Relaxed crystal structures

Hg4SiO4 (P42/mmc), relaxed in r2SCAN+rVV10:
{"group": "P4_2/mmc", "cell": {"a": 6.159, "c": 9.068}, "sites": [["Hg", "8q", 0.2523, 0.291, 0], ["Si", "2e", 0, 0, 0.25], ["O", "8o", 0, 0.2233, 0.3482]]}

Hg4SiO4 (I41/a), relaxed in r2SCAN+rVV10:
{"group": "I4_1/a", "origin": 1, "cell": {"a": 7.509, "c": 11.011}, "sites": [["Si", "4a", 0, 0, 0], ["O", "16f", 0.1512, 0.097, 0.0842], ["Hg", "16f", 0.2043, 0.0466, 0.2671]]}

Hg4SiO4 (P1), relaxed in r2SCAN+rVV10:
{"group": "P1", "cell": {"a": 6.158, "b": 9.595, "c": 6.94, "alpha": 54.09, "beta": 73.23, "gamma": 71.08}, "sites": [["O", "1a", 0, 0, 0], ["Si", "1a", -0.0275, -0.1311, 0.2912], ["Si", "1a", 0.0578, 0.1074, -0.2903], ["O", "1a", 0.2093, -0.1683, 0.3884], ["O", "1a", -0.1801, 0.1555, -0.3994], ["O", "1a", -0.2435, -0.0266, 0.3918], ["O", "1a", 0.2657, -0.0154, -0.3631], ["O", "1a", -0.0765, -0.3178, 0.3767], ["O", "1a", 0.1363, 0.2901, -0.3892], ["Hg", "1a", -0.173, 0.2834, 0.218], ["Hg", "1a", -0.1631, 0.4804, -0.2414], ["Hg", "1a", 0.2384, -0.3411, -0.2312], ["Hg", "1a", 0.1785, -0.5109, 0.229], ["Hg", "1a", -0.4187, 0.6794, 0.2244], ["Hg", "1a", -0.3325, 0.8612, -0.2295], ["Hg", "1a", 0.3609, 0.0809, 0.2613], ["Hg", "1a", 0.4659, 0.2448, -0.191], ["O", "1a", -0.4674, 0.5114, 0.5926]]}

Hg4SiO4 (P-1), relaxed in r2SCAN+rVV10:
{"group": "P-1", "cell": {"a": 9.772, "b": 12.831, "c": 6.904, "alpha": 71.7, "beta": 53.55, "gamma": 65.14}, "sites": [["O", "2i", -0.1884, 0.3012, -0.0188], ["Si", "2i", -0.3036, 0.2826, 0.2744], ["Si", "2i", -0.0754, 0.3223, -0.3106], ["O", "2i", -0.4875, 0.2612, 0.367], ["O", "2i", -0.3484, 0.3995, 0.3755], ["O", "2i", -0.1777, 0.1703, 0.353], ["O", "2i", 0.1045, 0.3492, -0.4021], ["O", "2i", -0.0308, 0.2058, -0.4145], ["O", "2i", -0.2023, 0.4334, -0.39], ["O", "2i", 0.3388, 0.0882, 0.5466], ["Hg", "2i", -0.4998, 0.5922, 0.2389], ["Hg", "2i", -0.3031, 0.6197, -0.2214], ["Hg", "2i", -0.0809, 0.4796, 0.2294], ["Hg", "2i", 0.1181, 0.2024, 0.202], ["Hg", "2i", 0.3185, 0.2181, -0.261], ["Hg", "2i", 0.2854, -0.1261, 0.2711], ["Hg", "2i", 0.4731, -0.0849, -0.1865], ["Hg", "2i", 0.1195, 0.0329, -0.198]]}

Hg4SiO4 (Cc), relaxed in r2SCAN+rVV10:
{"group": "Cc", "cell": {"a": 6.092, "b": 18.44, "c": 11.803, "beta": 109.59}, "sites": [["O", "4a", 0, -0.1032, 0], ["Si", "4a", 0.0957, -0.0987, 0.1463], ["Si", "4a", -0.1056, -0.1069, -0.1462], ["O", "4a", -0.1219, -0.083, 0.1947], ["O", "4a", 0.2799, -0.0313, 0.1897], ["O", "4a", 0.2168, -0.1755, 0.2011], ["O", "4a", 0.1183, -0.1068, -0.1956], ["O", "4a", -0.2734, -0.0374, -0.1979], ["O", "4a", -0.2588, -0.1816, -0.1881], ["O", "4a", 0.2272, 0.2974, 0.3175], ["Hg", "4a", 0.0492, 0.0927, 0.1154], ["Hg", "4a", -0.0549, 0.0928, -0.1136], ["Hg", "4a", 0.0808, -0.2978, 0.1206], ["Hg", "4a", -0.0912, -0.3038, -0.1095], ["Hg", "4a", 0.1049, 0.3073, 0.1332], ["Hg", "4a", -0.0826, 0.2971, -0.092], ["Hg", "4a", 0.5818, 0.0096, 0.1109], ["Hg", "4a", 0.4198, 0.0063, -0.1189]]}

Hg4SiO4 (C2/m), relaxed in r2SCAN+rVV10:
{"group": "C2/m", "cell": {"a": 55.709, "b": 7.402, "c": 6.047, "beta": 103.09}, "sites": [["Hg", "4i", 0.028, 0, -0.1971], ["Hg", "4i", 0.0205, 0.5, -0.0868], ["Hg", "8j", 0.0173, 0.2434, 0.3803], ["O", "8j", 0.0329, 0.2119, 0.083], ["O", "4i", 0.0978, 0.5, -0.2843], ["Si", "4i", 0.1274, 0.5, -0.2226], ["Si", "4i", 0.0679, 0.5, -0.3319], ["O", "4i", 0.1368, 0.5, -0.4606], ["O", "4i", 0.0597, 0.5, -0.0893], ["O", "8j", 0.1369, 0.3186, -0.0742], ["O", "8j", 0.0578, 0.3177, -0.4732], ["Hg", "4i", 0.1219, 0, -0.2589], ["Hg", "4i", 0.0744, 0, -0.3003], ["Hg", "8j", 0.1201, 0.2355, 0.2677], ["Hg", "8j", 0.0729, 0.2414, 0.1827], ["O", "4i", 0.1992, 0, -0.4365], ["Si", "4i", 0.229, 0, -0.3697], ["Si", "4i", 0.1694, 0, -0.4875], ["O", "4i", 0.239, 0, -0.6051], ["O", "4i", 0.1609, 0, -0.2444], ["O", "8j", 0.2383, 0.181, -0.2212], ["O", "8j", 0.1593, 0.1807, -0.6333], ["Hg", "4i", 0.2221, 0.5, -0.412], ["Hg", "4i", 0.1756, 0.5, -0.4438], ["Hg", "8j", 0.2228, 0.2609, 0.1231], ["Hg", "8j", 0.1759, 0.2621, 0.0288]]}

Hg4SiO4 (C2/c), relaxed in r2SCAN+rVV10:
{"group": "C2/c", "cell": {"a": 13.626, "b": 5.764, "c": 16.695, "beta": 153.06}, "sites": [["Si", "4e", 0, -0.1434, -0.25], ["O", "8f", 0.1674, 0.0233, -0.0784], ["O", "8f", -0.1418, -0.3029, -0.291], ["Hg", "8f", 0.1503, 0.1898, 0.0233], ["Hg", "8f", -0.0931, -0.2866, -0.1307]]}

Hg4SiO4 (P-421c), relaxed in r2SCAN+rVV10:
{"group": "P-42_1c", "cell": {"a": 5.706, "c": 10.088}, "sites": [["Si", "2a", 0, 0, 0], ["O", "8e", 0.2358, -0.0195, 0.0926], ["Hg", "8e", 0.4035, 0.2987, 0.1383]]}

Hg4SiO4 (P-1), relaxed in r2SCAN+rVV10:
{"group": "P-1", "cell": {"a": 5.512, "b": 5.912, "c": 10.068, "alpha": 100.96, "beta": 74.79, "gamma": 88.91}, "sites": [["Si", "2i", -0.1332, 0.3375, 0.2501], ["O", "2i", 0.0428, 0.3593, 0.3592], ["O", "2i", -0.4311, 0.3801, 0.336], ["O", "2i", -0.0505, 0.5292, 0.1513], ["O", "2i", -0.097, 0.078, 0.1504], ["Hg", "2i", 0.2172, 0.6826, 0.3989], ["Hg", "2i", -0.614, 0.0793, 0.3791], ["Hg", "2i", 0.2548, -0.115, 0.0786], ["Hg", "2i", -0.335, 0.6678, 0.0775]]}

Hg4SiO4 (I41/a), relaxed in r2SCAN+rVV10:
{"group": "I4_1/a", "origin": 1, "cell": {"a": 5.672, "c": 19.013}, "sites": [["Si", "4a", 0, 0, 0], ["O", "16f", 0.0239, 0.2357, 0.0491], ["Hg", "16f", -0.2953, 0.4029, 0.078]]}

Hg4SiO4 (C2/c), relaxed in r2SCAN+rVV10:
{"group": "C2/c", "cell": {"a": 7.779, "b": 8.816, "c": 9.638, "beta": 112.04}, "sites": [["Si", "4e", 0, 0.0472, 0.25], ["O", "8f", 0.1361, 0.1528, 0.3875], ["O", "8f", -0.1328, -0.0613, 0.3056], ["Hg", "8f", 0.4732, 0.2149, 0.4762], ["Hg", "8f", -0.3106, 0.0561, 0.3887]]}

Hg4SiO4 (P-1), relaxed in r2SCAN+rVV10:
{"group": "P-1", "cell": {"a": 6.902, "b": 6.947, "c": 14.615, "alpha": 97.64, "beta": 91.97, "gamma": 116.64}, "sites": [["Hg", "2i", 0.0487, 0.1836, 0.3662], ["Hg", "2i", 0.148, 0.8418, 0.9645], ["Hg", "2i", 0.2269, 0.977, 0.4392], ["Hg", "2i", 0.3132, 0.5745, 0.5767], ["Hg", "2i", 0.3526, 0.2787, 0.1832], ["Hg", "2i", 0.3691, 0.675, 0.0332], ["Hg", "2i", 0.4352, 0.9245, 0.7782], ["Hg", "2i", 0.4425, 0.3119, 0.6331], ["Si", "2i", 0.1015, 0.5716, 0.244], ["Si", "2i", 0.1756, 0.2122, 0.8431], ["O", "2i", 0.0192, 0.0297, 0.9027], ["O", "2i", 0.038, 0.3218, 0.8004], ["O", "2i", 0.0514, 0.6048, 0.6939], ["O", "2i", 0.1752, 0.4535, 0.1571], ["O", "2i", 0.2529, 0.0986, 0.7562], ["O", "2i", 0.2932, 0.8551, 0.5554], ["O", "2i", 0.314, 0.768, 0.3091], ["O", "2i", 0.3873, 0.4019, 0.9097]]}
